Relaxed surfaces of SrCo2O4 (Pmmn)

Miller indices refer to the conventional cell with roughly a = 5.7 Å, b = 11.4 Å, c = 4.9 Å. A slab's termination, or an adsorbate's site, needn't be the most stable one. Unless it was free, the lattice is the bulk crystal's, which may come from another functional.

A (201) slab (24 Co, 48 O and 12 Sr atoms), relaxed in r2SCAN with the first 30 atoms held:
84
Lattice="11.4169 0 0 0 11.3749 0 0 0 23.4734" pbc="T T F"
Sr 5.555 8.531 10.169
Sr 10.105 2.844 10.836
O 9.979 6.634 10.909
O 1.405 6.699 10.901
O 4.243 6.678 10.924
O 7.126 6.699 10.922
O 1.405 10.363 10.901
O 4.243 10.384 10.924
O 7.126 10.363 10.922
O 9.979 10.428 10.909
Sr 8.729 8.531 11.628
Co 5.687 0 11.737
Co 8.541 0.036 11.737
Co 11.395 0 11.737
Co 2.833 5.723 11.736
Co 5.687 5.687 11.737
Co 8.541 5.652 11.737
Co 11.395 5.687 11.737
Co 2.833 11.339 11.736
Sr 2.645 2.844 11.845
O 7.13 0.991 12.549
O 7.13 4.697 12.549
O 1.395 0.947 12.565
O 4.248 1.012 12.551
O 9.969 1.012 12.573
O 1.395 4.74 12.565
O 4.248 4.675 12.551
O 9.969 4.675 12.573
Sr 1.269 8.531 12.637
Sr 5.818 2.844 13.305
Sr 9.761 8.531 7.724
O 2.836 6.516 8.479
O 8.531 6.72 8.533
O 11.383 6.745 8.516
O 8.531 10.342 8.533
O 11.383 10.317 8.516
O 2.836 10.546 8.479
O 5.658 6.656 8.554
O 5.658 10.407 8.554
Sr 1.691 8.531 8.918
Co 1.41 5.725 9.325
Co 4.241 5.743 9.331
Co 9.968 5.805 9.303
Co 7.088 5.851 9.298
Co 7.088 11.211 9.298
Co 1.41 11.338 9.325
Co 4.241 11.319 9.331
Co 9.968 11.257 9.303
Sr 6.885 2.844 9.364
O 8.536 1.045 10.016
O 8.536 4.643 10.016
O 2.804 0.974 10.141
O 5.698 0.961 10.095
O 11.384 0.957 10.064
O 2.804 4.714 10.141
O 5.698 4.727 10.095
O 11.384 4.73 10.064
O 8.57 6.661 13.332
O 8.57 10.401 13.332
O 5.676 6.648 13.378
O 11.406 6.645 13.41
O 5.676 10.414 13.378
O 11.406 10.418 13.41
O 2.838 6.732 13.458
O 2.838 10.33 13.458
Co 9.964 0.037 14.148
Co 7.133 0.056 14.142
Co 7.133 5.631 14.142
Co 9.964 5.65 14.148
Sr 4.489 8.531 14.109
Co 1.406 0.118 14.17
Co 4.286 0.164 14.175
Co 4.286 5.523 14.175
Co 1.406 5.57 14.17
Sr 9.683 2.844 14.555
O 2.843 1.032 14.94
O 5.716 0.968 14.919
O 2.843 4.655 14.94
O 5.716 4.719 14.919
O 8.538 0.828 14.994
O 11.408 1.057 14.957
O 11.408 4.63 14.957
O 8.538 4.859 14.994
Sr 1.613 2.844 15.75

A (201) slab (24 Co, 48 O and 12 Sr atoms), relaxed in r2SCAN with the first 47 atoms held:
84
Lattice="11.4169 0 0 0 11.3749 0 0 0 23.4734" pbc="T T F"
Sr 9.761 8.531 6.474
O 2.836 6.516 7.229
O 2.836 10.546 7.229
O 5.658 6.656 7.304
O 8.531 6.72 7.283
O 11.383 6.745 7.266
O 8.531 10.342 7.283
O 11.383 10.317 7.266
O 5.658 10.407 7.304
Sr 1.691 8.531 7.668
Co 7.088 5.851 8.048
Co 7.088 11.211 8.048
Sr 6.885 2.844 8.114
Co 1.41 5.725 8.075
Co 4.241 5.743 8.081
Co 9.968 5.805 8.053
Co 1.41 11.338 8.075
Co 4.241 11.319 8.081
Co 9.968 11.257 8.053
O 5.698 0.961 8.845
O 8.536 1.045 8.766
O 11.384 0.957 8.814
O 8.536 4.643 8.766
O 5.698 4.727 8.845
O 11.384 4.73 8.814
O 2.804 0.974 8.891
O 2.804 4.714 8.891
Sr 5.555 8.531 8.919
Sr 10.105 2.844 9.586
O 9.979 6.634 9.659
O 1.405 6.699 9.651
O 4.243 6.678 9.674
O 7.126 6.699 9.672
O 1.405 10.363 9.651
O 4.243 10.384 9.674
O 7.126 10.363 9.672
O 9.979 10.428 9.659
Sr 8.729 8.531 10.378
Co 5.687 0 10.487
Co 8.541 0.036 10.487
Co 11.395 0 10.487
Co 2.833 5.723 10.486
Co 5.687 5.687 10.487
Co 8.541 5.652 10.487
Co 11.395 5.687 10.487
Co 2.833 11.339 10.486
Sr 2.645 2.844 10.595
O 1.396 0.929 11.276
O 4.255 0.977 11.28
O 7.106 0.969 11.312
O 9.972 1.009 11.315
O 4.255 4.711 11.28
O 7.106 4.719 11.312
O 9.972 4.679 11.315
O 1.396 4.758 11.276
Sr 1.218 8.531 11.388
O 5.67 6.681 12.116
O 8.576 6.664 12.081
O 5.67 10.381 12.116
O 8.576 10.398 12.081
O 11.399 6.637 12.169
O 2.82 6.735 12.203
O 2.82 10.328 12.203
O 11.399 10.425 12.169
Sr 5.809 2.844 12.488
Co 7.131 0.011 12.894
Co 9.958 0.045 12.896
Co 1.403 0.131 12.903
Co 4.274 0.129 12.911
Co 1.403 5.557 12.903
Co 4.274 5.559 12.911
Co 9.958 5.642 12.896
Co 7.131 5.677 12.894
Sr 4.465 8.531 12.866
Sr 9.697 2.844 13.268
O 8.519 0.841 13.728
O 2.851 1.055 13.654
O 11.408 1.074 13.696
O 2.851 4.633 13.654
O 11.408 4.614 13.696
O 8.519 4.847 13.728
O 5.702 0.842 13.754
O 5.702 4.845 13.754
Sr 1.603 2.844 14.495

A (201) slab with H added as an adsorbate (24 Co, 1 H, 48 O and 12 Sr atoms, net moment 1 μB), relaxed in r2SCAN with the first 47 atoms held:
85
Lattice="0 11.3749 0 -11.4169 0 0 0 0 23.4734" pbc="T T F"
Sr -1.656 8.531 6.474
O -8.581 6.516 7.229
O -8.581 10.546 7.229
O -5.759 6.656 7.304
O -2.886 6.72 7.283
O -0.034 6.745 7.266
O -2.886 10.342 7.283
O -0.034 10.317 7.266
O -5.759 10.407 7.304
Sr -9.726 8.531 7.668
Co -4.329 5.851 8.048
Co -4.329 11.211 8.048
Sr -4.532 2.844 8.114
Co -10.007 5.725 8.075
Co -7.176 5.743 8.081
Co -1.449 5.805 8.053
Co -10.007 11.338 8.075
Co -7.176 11.319 8.081
Co -1.449 11.257 8.053
O -5.719 0.961 8.845
O -2.881 1.045 8.766
O -0.033 0.957 8.814
O -2.881 4.643 8.766
O -5.719 4.727 8.845
O -0.033 4.73 8.814
O -8.613 0.974 8.891
O -8.613 4.714 8.891
Sr -5.862 8.531 8.919
Sr -1.312 2.844 9.586
O -1.438 6.634 9.659
O -10.012 6.699 9.651
O -7.174 6.678 9.674
O -4.291 6.699 9.672
O -10.012 10.363 9.651
O -7.174 10.384 9.674
O -4.291 10.363 9.672
O -1.438 10.428 9.659
Sr -2.688 8.531 10.378
Co -5.73 0 10.487
Co -2.876 0.036 10.487
Co -0.022 0 10.487
Co -8.584 5.723 10.486
Co -5.73 5.687 10.487
Co -2.876 5.652 10.487
Co -0.022 5.687 10.487
Co -8.584 11.339 10.486
Sr -8.772 2.844 10.595
O -1.457 1.072 11.236
O -10.019 0.943 11.276
O -7.154 1.001 11.269
O -4.308 0.989 11.31
O -10.026 4.738 11.251
O -7.152 4.674 11.25
O -4.312 4.679 11.273
O -1.442 4.653 11.276
Sr -10.214 8.523 11.382
O -5.739 6.645 12.149
O -2.841 6.633 12.103
O -5.747 10.362 12.103
O -2.862 10.386 12.112
O -0.015 6.615 12.199
O -8.595 6.712 12.239
O -8.593 10.301 12.213
O -0.014 10.419 12.164
Sr -5.622 2.816 12.446
Sr -6.968 8.494 12.837
Co -10.02 0.102 12.938
Co -7.17 0.089 12.929
Co -10.013 5.521 12.925
Co -7.145 5.526 12.936
Co -4.276 5.63 12.905
Co -1.456 5.609 12.917
Co -4.343 11.316 12.896
Co -1.421 11.286 13.027
Sr -1.613 2.773 13.09
O -8.558 0.979 13.737
O -8.568 4.601 13.692
O 0 4.558 13.714
O -2.875 4.767 13.72
O -5.724 0.764 13.8
O -11.396 0.99 13.837
O -5.72 4.798 13.777
O -2.959 0.857 13.887
Sr -9.805 2.793 14.552
H -3.133 0.725 14.825

A (201) slab with H added as an adsorbate (24 Co, 1 H, 48 O and 12 Sr atoms, net moment 1 μB), relaxed in r2SCAN with the first 47 atoms held:
85
Lattice="0 11.3749 0 -11.4169 0 0 0 0 23.4734" pbc="T T F"
Sr -1.656 8.531 6.474
O -8.581 6.516 7.229
O -8.581 10.546 7.229
O -5.759 6.656 7.304
O -2.886 6.72 7.283
O -0.034 6.745 7.266
O -2.886 10.342 7.283
O -0.034 10.317 7.266
O -5.759 10.407 7.304
Sr -9.726 8.531 7.668
Co -4.329 5.851 8.048
Co -4.329 11.211 8.048
Sr -4.532 2.844 8.114
Co -10.007 5.725 8.075
Co -7.176 5.743 8.081
Co -1.449 5.805 8.053
Co -10.007 11.338 8.075
Co -7.176 11.319 8.081
Co -1.449 11.257 8.053
O -5.719 0.961 8.845
O -2.881 1.045 8.766
O -0.033 0.957 8.814
O -2.881 4.643 8.766
O -5.719 4.727 8.845
O -0.033 4.73 8.814
O -8.613 0.974 8.891
O -8.613 4.714 8.891
Sr -5.862 8.531 8.919
Sr -1.312 2.844 9.586
O -1.438 6.634 9.659
O -10.012 6.699 9.651
O -7.174 6.678 9.674
O -4.291 6.699 9.672
O -10.012 10.363 9.651
O -7.174 10.384 9.674
O -4.291 10.363 9.672
O -1.438 10.428 9.659
Sr -2.688 8.531 10.378
Co -5.73 0 10.487
Co -2.876 0.036 10.487
Co -0.022 0 10.487
Co -8.584 5.723 10.486
Co -5.73 5.687 10.487
Co -2.876 5.652 10.487
Co -0.022 5.687 10.487
Co -8.584 11.339 10.486
Sr -8.772 2.844 10.595
O -7.178 1.058 11.237
O -10.034 4.739 11.246
O -7.156 4.671 11.235
O -10.018 0.945 11.274
O -4.288 0.983 11.291
O -1.443 1.033 11.294
O -4.307 4.676 11.275
O -1.451 4.653 11.293
Sr -10.174 8.519 11.381
O -2.86 6.65 12.09
O -5.711 10.353 12.102
O -2.808 10.378 12.072
O -5.765 6.624 12.157
O -0.012 6.627 12.194
O -11.409 10.427 12.192
O -8.601 6.688 12.261
O -8.608 10.325 12.253
Sr -5.604 2.756 12.399
Co -1.453 0.015 12.923
Co -10.049 0.109 12.921
Co -10.03 5.51 12.917
Co -7.154 5.487 12.927
Co -4.298 5.633 12.912
Co -1.473 5.651 12.921
Sr -6.947 8.516 12.876
Co -4.26 11.347 12.923
Co -7.064 11.354 13.032
H -8.275 1.787 13.136
Sr -1.783 2.822 13.204
O -8.6 4.501 13.642
O -5.637 0.769 13.829
O -2.852 0.768 13.795
O -8.582 1.126 13.774
O -0.01 1.063 13.757
O -0.05 4.608 13.753
O -5.726 4.766 13.761
O -2.887 4.867 13.782
Sr -10.008 2.946 14.68

A (201) slab with H added as an adsorbate (24 Co, 1 H, 48 O and 12 Sr atoms, net moment 1 μB), relaxed in r2SCAN with the first 47 atoms held:
85
Lattice="0 11.3749 0 -11.4169 0 0 0 0 23.4734" pbc="T T F"
Sr -1.656 8.531 6.474
O -8.581 6.516 7.229
O -8.581 10.546 7.229
O -5.759 6.656 7.304
O -2.886 6.72 7.283
O -0.034 6.745 7.266
O -2.886 10.342 7.283
O -0.034 10.317 7.266
O -5.759 10.407 7.304
Sr -9.726 8.531 7.668
Co -4.329 5.851 8.048
Co -4.329 11.211 8.048
Sr -4.532 2.844 8.114
Co -10.007 5.725 8.075
Co -7.176 5.743 8.081
Co -1.449 5.805 8.053
Co -10.007 11.338 8.075
Co -7.176 11.319 8.081
Co -1.449 11.257 8.053
O -5.719 0.961 8.845
O -2.881 1.045 8.766
O -0.033 0.957 8.814
O -2.881 4.643 8.766
O -5.719 4.727 8.845
O -0.033 4.73 8.814
O -8.613 0.974 8.891
O -8.613 4.714 8.891
Sr -5.862 8.531 8.919
Sr -1.312 2.844 9.586
O -1.438 6.634 9.659
O -10.012 6.699 9.651
O -7.174 6.678 9.674
O -4.291 6.699 9.672
O -10.012 10.363 9.651
O -7.174 10.384 9.674
O -4.291 10.363 9.672
O -1.438 10.428 9.659
Sr -2.688 8.531 10.378
Co -5.73 0 10.487
Co -2.876 0.036 10.487
Co -0.022 0 10.487
Co -8.584 5.723 10.486
Co -5.73 5.687 10.487
Co -2.876 5.652 10.487
Co -0.022 5.687 10.487
Co -8.584 11.339 10.486
Sr -8.772 2.844 10.595
O -10.03 4.742 11.247
O -10.024 0.941 11.261
O -7.158 1.006 11.251
O -4.305 1.006 11.278
O -1.45 1.033 11.294
O -7.146 4.671 11.274
O -4.308 4.695 11.28
O -1.453 4.656 11.294
Sr -10.183 8.53 11.391
O -5.734 6.688 12.114
O -2.844 6.662 12.088
O -5.744 10.407 12.137
O -2.851 10.403 12.083
O -0.011 6.634 12.184
O -8.581 6.707 12.208
O -8.592 10.332 12.23
O -0.017 10.42 12.178
Sr -5.661 2.842 12.38
Co -4.287 0.028 12.91
Co -1.458 0.027 12.917
Co -10.018 0.13 12.927
Co -7.149 0.138 12.933
Co -10.004 5.534 12.916
Co -4.281 5.676 12.885
Co -1.45 5.651 12.914
Sr -6.949 8.543 12.911
Co -7.131 5.648 12.996
Sr -1.735 2.833 13.271
O -8.577 1.028 13.715
O -0.016 1.06 13.737
O -8.579 4.602 13.66
O -0.019 4.614 13.726
O -5.697 4.855 13.716
O -2.88 0.797 13.785
O -5.723 0.871 13.769
O -2.897 4.883 13.761
H -7.223 6.492 14.23
Sr -9.814 2.842 14.537

A (201) slab (24 Co, 48 O and 12 Sr atoms), relaxed in HSE06+D4 with the first 47 atoms held:
84
Lattice="0 11.3749 0 -11.4169 0 0 0 0 23.4734" pbc="T T F"
Sr -1.656 8.531 6.474
O -8.581 6.516 7.229
O -8.581 10.546 7.229
O -5.759 6.656 7.304
O -2.886 6.72 7.283
O -0.034 6.745 7.266
O -2.886 10.342 7.283
O -0.034 10.317 7.266
O -5.759 10.407 7.304
Sr -9.726 8.531 7.668
Co -4.329 5.851 8.048
Co -4.329 11.211 8.048
Sr -4.532 2.844 8.114
Co -10.007 5.725 8.075
Co -7.176 5.743 8.081
Co -1.449 5.805 8.053
Co -10.007 11.338 8.075
Co -7.176 11.319 8.081
Co -1.449 11.257 8.053
O -5.719 0.961 8.845
O -2.881 1.045 8.766
O -0.033 0.957 8.814
O -2.881 4.643 8.766
O -5.719 4.727 8.845
O -0.033 4.73 8.814
O -8.613 0.974 8.891
O -8.613 4.714 8.891
Sr -5.862 8.531 8.919
Sr -1.312 2.844 9.586
O -1.438 6.634 9.659
O -10.012 6.699 9.651
O -7.174 6.678 9.674
O -4.291 6.699 9.672
O -10.012 10.363 9.651
O -7.174 10.384 9.674
O -4.291 10.363 9.672
O -1.438 10.428 9.659
Sr -2.688 8.531 10.378
Co -5.73 0 10.487
Co -2.876 0.036 10.487
Co -0.022 0 10.487
Co -8.584 5.723 10.486
Co -5.73 5.687 10.487
Co -2.876 5.652 10.487
Co -0.022 5.687 10.487
Co -8.584 11.339 10.486
Sr -8.772 2.844 10.595
O -10.018 0.936 11.264
O -7.159 0.982 11.271
O -4.311 0.966 11.299
O -1.448 1.006 11.301
O -7.159 4.705 11.271
O -4.311 4.721 11.299
O -1.448 4.682 11.301
O -10.018 4.751 11.264
Sr -10.228 8.531 11.359
O -0.014 6.633 12.145
O -5.752 6.664 12.111
O -2.843 6.658 12.061
O -5.752 10.398 12.111
O -2.843 10.405 12.061
O -0.014 10.429 12.145
O -8.607 6.723 12.182
O -8.607 10.339 12.182
Sr -5.583 2.844 12.453
Sr -6.979 8.531 12.699
Co -4.287 0.019 12.867
Co -1.457 0.046 12.863
Co -10.02 0.131 12.872
Co -7.15 0.14 12.882
Co -7.15 5.547 12.882
Co -10.02 5.557 12.872
Co -1.457 5.641 12.863
Co -4.287 5.669 12.867
Sr -1.716 2.844 13.289
O -8.58 1.056 13.623
O -8.58 4.632 13.623
O -5.723 0.868 13.716
O -2.888 0.852 13.692
O -0.01 1.069 13.664
O -0.01 4.618 13.664
O -5.723 4.82 13.716
O -2.888 4.835 13.692
Sr -9.803 2.844 14.45

A (201) slab with H added as an adsorbate (24 Co, 1 H, 48 O and 12 Sr atoms, net moment 1 μB), relaxed in HSE06+D4 with the first 47 atoms held:
85
Lattice="0 11.3749 0 -11.4169 0 0 0 0 23.4734" pbc="T T F"
Sr -1.656 8.531 6.474
O -8.581 6.516 7.229
O -8.581 10.546 7.229
O -5.759 6.656 7.304
O -2.886 6.72 7.283
O -0.034 6.745 7.266
O -2.886 10.342 7.283
O -0.034 10.317 7.266
O -5.759 10.407 7.304
Sr -9.726 8.531 7.668
Co -4.329 5.851 8.048
Co -4.329 11.211 8.048
Sr -4.532 2.844 8.114
Co -10.007 5.725 8.075
Co -7.176 5.743 8.081
Co -1.449 5.805 8.053
Co -10.007 11.338 8.075
Co -7.176 11.319 8.081
Co -1.449 11.257 8.053
O -5.719 0.961 8.845
O -2.881 1.045 8.766
O -0.033 0.957 8.814
O -2.881 4.643 8.766
O -5.719 4.727 8.845
O -0.033 4.73 8.814
O -8.613 0.974 8.891
O -8.613 4.714 8.891
Sr -5.862 8.531 8.919
Sr -1.312 2.844 9.586
O -1.438 6.634 9.659
O -10.012 6.699 9.651
O -7.174 6.678 9.674
O -4.291 6.699 9.672
O -10.012 10.363 9.651
O -7.174 10.384 9.674
O -4.291 10.363 9.672
O -1.438 10.428 9.659
Sr -2.688 8.531 10.378
Co -5.73 0 10.487
Co -2.876 0.036 10.487
Co -0.022 0 10.487
Co -8.584 5.723 10.486
Co -5.73 5.687 10.487
Co -2.876 5.652 10.487
Co -0.022 5.687 10.487
Co -8.584 11.339 10.486
Sr -8.772 2.844 10.595
O -1.459 1.072 11.22
O -10.021 4.735 11.246
O -7.153 4.673 11.247
O -10.013 0.949 11.266
O -7.152 1.004 11.263
O -4.312 0.988 11.3
O -4.311 4.681 11.26
O -1.445 4.655 11.267
Sr -10.246 8.525 11.351
O -2.846 6.624 12.086
O -11.401 10.418 12.149
O -5.753 10.386 12.099
O -2.895 10.387 12.09
O -5.734 6.62 12.15
O -0.014 6.613 12.178
O -8.603 6.699 12.22
O -8.596 10.327 12.2
Sr -5.605 2.823 12.398
Sr -6.984 8.493 12.618
Co -10.014 0.114 12.91
Co -7.173 0.107 12.902
Co -10.017 5.526 12.897
Co -7.15 5.515 12.913
Co -4.276 5.611 12.885
Co -1.453 5.612 12.886
Co -4.347 11.336 12.869
Co -1.417 11.291 13.016
Sr -1.592 2.773 13.073
O -8.558 1 13.702
O -11.414 4.573 13.687
O -8.581 4.611 13.668
O -2.863 4.747 13.678
O -5.727 4.774 13.745
O -5.722 0.793 13.758
O -11.364 1.022 13.804
O -2.97 0.867 13.861
Sr -9.786 2.802 14.519
H -3.166 0.781 14.795
